Relaxed crystal structures

Ti3SnC2 (P63/mmc), relaxed in r2SCAN+rVV10:
{"group": "P6_3/mmc", "cell": {"a": 3.131, "c": 18.639}, "sites": [["Ti", "2a", 0, 0, 0], ["Ti", "4f", "1/3", "2/3", 0.1245], ["Sn", "2b", 0, 0, 0.25], ["C", "4f", "1/3", "2/3", 0.5684]]}

ZnSnSb2 (I-42d), relaxed in r2SCAN+rVV10:
{"group": "I-42d", "cell": {"a": 6.285, "c": 12.616}, "sites": [["Zn", "4a", 0, 0, 0], ["Sn", "4b", 0, 0, 0.5], ["Sb", "8d", 0.2232, 0.25, 0.125]]}

ZnIn2SnSb4 (Pc), relaxed in r2SCAN+rVV10:
{"group": "Pc", "cell": {"a": 7.843, "b": 9.071, "c": 7.857, "beta": 109.58}, "sites": [["Zn", "2a", 0, 0.8805, 0], ["Sn", "2a", 0.5254, 0.8785, 0.5114], ["In", "2a", 0.0006, 0.371, 0.0027], ["In", "2a", 0.5285, 0.3697, 0.5126], ["Sb", "2a", 0.9063, 0.888, 0.6464], ["Sb", "2a", 0.3655, 0.8759, 0.1261], ["Sb", "2a", 0.9052, 0.3614, 0.6263], ["Sb", "2a", 0.3867, 0.3756, 0.1298]]}

Zn2Sn2Sb3As (C2), relaxed in r2SCAN+rVV10:
{"group": "C2", "cell": {"a": 13.828, "b": 6.171, "c": 6.18, "beta": 116.46}, "sites": [["Zn", "4c", 0.1189, 0, 0.8545], ["Sn", "4c", 0.1219, 0.5259, 0.3827], ["Sb", "2a", 0, 0.2393, 0], ["Sb", "4c", 0.2497, 0.2632, 0.7792], ["As", "2b", 0, 0.7855, 0.5]]}

Cu2CdSnTe4 (I-42m), relaxed in r2SCAN+rVV10:
{"group": "I-42m", "cell": {"a": 6.227, "c": 12.285}, "sites": [["Cu", "4d", 0, 0.5, 0.25], ["Cd", "2a", 0, 0, 0], ["Sn", "2b", 0, 0, 0.5], ["Te", "8i", 0.2481, 0.2481, 0.3577]]}

Cu2HgSnSe4 (I-42m), relaxed in r2SCAN+rVV10:
{"group": "I-42m", "cell": {"a": 5.832, "c": 11.419}, "sites": [["Cu", "4d", 0, 0.5, 0.25], ["Hg", "2a", 0, 0, 0], ["Sn", "2b", 0, 0, 0.5], ["Se", "8i", 0.2432, 0.2432, 0.3578]]}
